Relaxed structures: Fm-3m SrF2(111) on Pbcn MgTe2O5(010)

6 cells of SrF2(111) on 2 of MgTe2O5(010), with [1-21] along [100]; the film is strained by +2.1% and −3.0% in the plane and +0.6% along its normal. The learned potential PET-MAD placed the film on the substrate, for up to three pairs of terminations. DFT then relaxed up to 6 Å on each side of the interface, with the rest of the substrate held and the rest of the film rigid, and the same atoms of each slab alone.

The interface (72 F, 16 Mg, 80 O, 36 Sr and 32 Te atoms), relaxed in r2SCAN+rVV10:
236
Lattice="0 7.2171 0 -11.8787 0 0 0 0 53.76" pbc="T T F"
O -11.806 1.145 6.702
O -5.866 1.145 6.702
O -8.987 6.09 6.706
O -3.048 6.09 6.706
O -10.397 3.613 6.753
O -4.457 3.613 6.753
Mg -7.425 0.007 7.057
Mg -1.486 0.007 7.057
Te -11.842 2.694 7.719
Te -5.902 2.694 7.719
Te -8.953 4.534 7.713
Te -3.013 4.534 7.713
O -7.969 1.411 8.326
O -2.03 1.411 8.326
O -6.882 5.818 8.322
O -0.942 5.818 8.322
O -10.826 2.221 9.252
O -4.887 2.221 9.252
O -9.966 4.995 9.252
O -4.027 4.995 9.252
Te -8.934 0.961 9.868
Te -2.995 0.961 9.868
Te -11.852 6.255 9.865
Te -5.912 6.255 9.865
O -7.421 0.005 10.794
O -1.482 0.005 10.794
O -8.643 2.546 10.805
O -2.704 2.546 10.805
O -6.207 4.669 10.801
O -0.268 4.669 10.801
Mg -10.395 3.606 10.86
Mg -4.455 3.606 10.86
O -10.394 0 12.146
O -4.455 0 12.146
Mg -7.424 3.609 12.093
Mg -1.485 3.609 12.093
O -11.584 2.534 12.192
O -5.644 2.534 12.192
O -9.204 4.683 12.192
O -3.265 4.683 12.192
Te -11.844 0.96 13.135
Te -5.905 0.96 13.135
Te -8.944 6.257 13.135
Te -3.004 6.257 13.135
O -7.819 2.232 13.66
O -1.88 2.232 13.66
O -7.029 4.985 13.66
O -1.09 4.985 13.66
O -10.789 1.376 14.622
O -4.85 1.376 14.622
O -9.999 5.841 14.622
O -4.059 5.841 14.622
Te -8.874 2.648 15.147
Te -2.935 2.648 15.147
Te -5.974 4.569 15.147
Te -0.035 4.569 15.147
O -8.614 1.075 16.09
O -2.674 1.075 16.09
O -7.424 3.609 16.137
O -1.485 3.609 16.137
O -6.235 6.142 16.09
O -0.295 6.142 16.09
Mg -10.394 0 16.19
Mg -4.455 0 16.19
Mg -7.424 0 17.386
Mg -1.485 0 17.386
O -10.394 3.609 17.439
O -4.455 3.609 17.439
O -11.584 1.075 17.486
O -5.644 1.075 17.486
O -9.204 6.142 17.486
O -3.265 6.142 17.486
Te -11.844 2.648 18.429
Te -5.905 2.648 18.429
Te -8.944 4.569 18.429
Te -3.004 4.569 18.429
O -7.819 1.376 18.954
O -1.88 1.376 18.954
O -7.029 5.841 18.954
O -1.09 5.841 18.954
O -10.789 2.232 19.916
O -4.85 2.232 19.916
O -9.999 4.985 19.916
O -4.059 4.985 19.916
Te -8.874 0.96 20.441
Te -2.935 0.96 20.441
Te -5.974 6.257 20.441
Te -0.035 6.257 20.441
O -7.424 0 21.43
O -1.485 0 21.43
O -8.614 2.534 21.383
O -2.674 2.534 21.383
O -6.235 4.683 21.383
O -0.295 4.683 21.383
Mg -10.394 3.609 21.483
Mg -4.455 3.609 21.483
Mg -7.401 3.619 22.654
O -9.182 4.673 22.739
O -10.478 7.18 22.745
O -4.455 0.005 22.822
O -5.652 2.529 22.754
Mg -1.495 3.624 22.774
O -11.602 2.549 22.858
O -3.268 4.675 22.858
Te -8.913 6.276 23.635
Te -0.057 0.931 23.729
Te -5.965 0.982 23.727
Te -3.024 6.254 23.815
O -6.917 5.071 24.129
O -7.815 2.266 24.249
O -1.945 2.256 24.399
O -1.083 5.024 24.439
O -9.805 5.804 25.192
O -10.905 1.244 25.256
O -5.035 1.467 25.278
O -4.045 5.846 25.338
Te -9.068 2.792 25.559
Te -6.192 4.59 25.789
Te -2.969 2.755 25.913
Te -0.016 4.489 25.908
O -7.889 4.006 26.513
Mg -4.624 0.074 26.644
Mg -10.129 7.138 26.625
O -6.34 6.173 26.723
O -8.851 1.482 26.845
O -2.921 1.205 26.918
O -1.448 3.574 26.875
O -11.816 6.004 26.956
F -11.05 3.407 28.439
F -9.353 6.697 28.358
F -4.923 0.02 28.558
F -3.464 3.575 28.559
F -7.043 3.441 28.905
F -1.263 7.046 29.082
Sr -1.282 2.188 29.29
Sr -7.195 5.81 29.327
Sr -9.09 2.256 29.385
Sr -11.233 5.717 29.522
Sr -5.163 2.283 29.642
Sr -3.172 5.832 29.61
F -7.177 0.898 30.226
F -11.017 1.009 30.221
F -1.285 4.452 30.325
F -9.164 4.602 30.296
F -3.235 1.071 30.409
F -5.196 4.737 30.38
F -9.118 2.247 31.921
F -1.201 2.222 31.922
F -7.196 5.863 31.925
F -5.217 2.267 32.033
F -11.151 5.837 31.975
F -3.187 5.855 32.022
Sr -11.123 1.022 32.755
Sr -7.187 1 32.801
Sr -3.18 1.037 32.84
Sr -9.141 4.623 32.794
Sr -1.225 4.594 32.83
Sr -5.214 4.662 32.839
F -11.128 3.405 33.652
F -7.168 3.405 33.652
F -3.209 3.405 33.652
F -9.148 7.013 33.652
F -5.189 7.013 33.652
F -1.229 7.013 33.652
F -11.128 1.041 35.311
F -7.168 1.041 35.311
F -3.209 1.041 35.311
F -9.148 4.65 35.311
F -5.189 4.65 35.311
F -1.229 4.65 35.311
Sr -11.128 3.426 36.159
Sr -7.168 3.426 36.159
Sr -3.209 3.426 36.159
Sr -9.148 7.035 36.159
Sr -5.188 7.035 36.159
Sr -1.229 7.035 36.159
F -9.148 2.202 37.006
F -5.189 2.202 37.006
F -1.229 2.202 37.006
F -11.128 5.811 37.006
F -7.168 5.811 37.006
F -3.209 5.811 37.006
F -11.128 3.447 38.665
F -7.168 3.447 38.665
F -3.209 3.447 38.665
F -9.148 7.056 38.665
F -5.189 7.056 38.665
F -1.229 7.056 38.665
Sr -9.148 2.223 39.513
Sr -5.188 2.223 39.513
Sr -1.229 2.223 39.513
Sr -11.128 5.832 39.513
Sr -7.168 5.832 39.513
Sr -3.209 5.832 39.513
F -11.128 0.999 40.36
F -7.168 0.999 40.36
F -3.209 0.999 40.36
F -9.148 4.608 40.36
F -5.189 4.608 40.36
F -1.229 4.608 40.36
F -9.148 2.244 42.019
F -5.189 2.244 42.019
F -1.229 2.244 42.019
F -11.128 5.853 42.019
F -7.168 5.853 42.019
F -3.209 5.853 42.019
Sr -11.13 1.02 42.868
Sr -7.17 1.02 42.868
Sr -3.211 1.02 42.868
Sr -9.15 4.629 42.868
Sr -5.191 4.629 42.868
Sr -1.231 4.629 42.868
F -11.127 3.405 43.721
F -7.167 3.405 43.721
F -3.208 3.405 43.721
F -9.147 7.014 43.721
F -5.188 7.014 43.721
F -1.228 7.014 43.721
F -11.125 1.053 45.351
F -7.165 1.053 45.351
F -3.205 1.053 45.351
F -9.145 4.661 45.351
F -5.185 4.661 45.351
F -1.226 4.661 45.351
Sr -11.127 3.437 46.203
Sr -7.167 3.437 46.203
Sr -3.208 3.437 46.203
Sr -9.147 7.045 46.203
Sr -5.187 7.045 46.203
Sr -1.228 7.045 46.203
F -9.145 2.231 47.034
F -5.185 2.231 47.034
F -1.226 2.231 47.034
F -11.125 5.84 47.034
F -7.165 5.84 47.034
F -3.206 5.84 47.034

The strained slab of Fm-3m SrF2(111) alone (72 F and 36 Sr atoms), relaxed in r2SCAN+rVV10:
108
Lattice="0 7.2171 0 -11.8787 0 0 0 0 32" pbc="T T F"
F -11.123 3.415 6.8
F -7.164 3.417 6.801
F -3.205 3.418 6.802
F -9.144 7.024 6.8
F -5.184 7.025 6.802
F -1.225 7.025 6.8
Sr -9.146 2.209 7.634
Sr -5.186 2.21 7.634
Sr -1.226 2.209 7.634
Sr -11.126 5.817 7.633
Sr -7.167 5.818 7.633
Sr -3.206 5.818 7.634
F -11.124 0.984 8.486
F -7.167 0.986 8.485
F -3.205 0.984 8.486
F -9.144 4.591 8.486
F -5.186 4.594 8.488
F -1.225 4.594 8.486
F -9.148 2.243 10.117
F -5.188 2.243 10.116
F -1.228 2.243 10.116
F -11.126 5.851 10.116
F -7.171 5.853 10.116
F -3.207 5.852 10.117
Sr -11.128 1.018 10.969
Sr -7.17 1.017 10.969
Sr -3.209 1.019 10.97
Sr -9.147 4.627 10.97
Sr -5.188 4.627 10.97
Sr -1.228 4.627 10.97
F -11.128 3.404 11.818
F -7.168 3.404 11.818
F -3.209 3.404 11.818
F -9.148 7.013 11.818
F -5.189 7.013 11.818
F -1.229 7.013 11.818
F -11.128 1.041 13.477
F -7.168 1.041 13.477
F -3.209 1.041 13.477
F -9.148 4.649 13.477
F -5.189 4.649 13.477
F -1.229 4.649 13.477
Sr -11.128 3.426 14.325
Sr -7.168 3.426 14.325
Sr -3.209 3.426 14.325
Sr -9.148 7.034 14.325
Sr -5.189 7.034 14.325
Sr -1.229 7.034 14.325
F -9.148 2.202 15.172
F -5.189 2.202 15.172
F -1.229 2.202 15.172
F -11.128 5.81 15.172
F -7.168 5.81 15.172
F -3.209 5.81 15.172
F -11.128 3.447 16.831
F -7.168 3.447 16.831
F -3.209 3.447 16.831
F -9.148 7.055 16.831
F -5.189 7.055 16.831
F -1.229 7.055 16.831
Sr -9.148 2.223 17.679
Sr -5.189 2.223 17.679
Sr -1.229 2.223 17.679
Sr -11.128 5.831 17.679
Sr -7.168 5.831 17.679
Sr -3.209 5.831 17.679
F -11.128 0.999 18.527
F -7.168 0.999 18.527
F -3.209 0.999 18.527
F -9.148 4.607 18.527
F -5.189 4.607 18.527
F -1.229 4.607 18.527
F -9.148 2.244 20.186
F -5.189 2.244 20.186
F -1.229 2.244 20.186
F -11.128 5.852 20.186
F -7.168 5.852 20.186
F -3.209 5.852 20.186
Sr -11.13 1.02 21.034
Sr -7.17 1.02 21.034
Sr -3.211 1.02 21.034
Sr -9.15 4.629 21.034
Sr -5.191 4.629 21.034
Sr -1.231 4.629 21.034
F -11.127 3.405 21.887
F -7.167 3.405 21.887
F -3.208 3.405 21.887
F -9.147 7.013 21.887
F -5.188 7.013 21.887
F -1.228 7.013 21.887
F -11.125 1.052 23.517
F -7.165 1.052 23.517
F -3.206 1.052 23.517
F -9.145 4.661 23.517
F -5.185 4.661 23.517
F -1.226 4.661 23.517
Sr -11.127 3.436 24.369
Sr -7.167 3.436 24.369
Sr -3.208 3.436 24.369
Sr -9.147 7.045 24.369
Sr -5.188 7.045 24.369
Sr -1.228 7.045 24.369
F -9.145 2.231 25.2
F -5.186 2.231 25.2
F -1.226 2.231 25.2
F -11.125 5.839 25.2
F -7.165 5.839 25.2
F -3.206 5.839 25.2
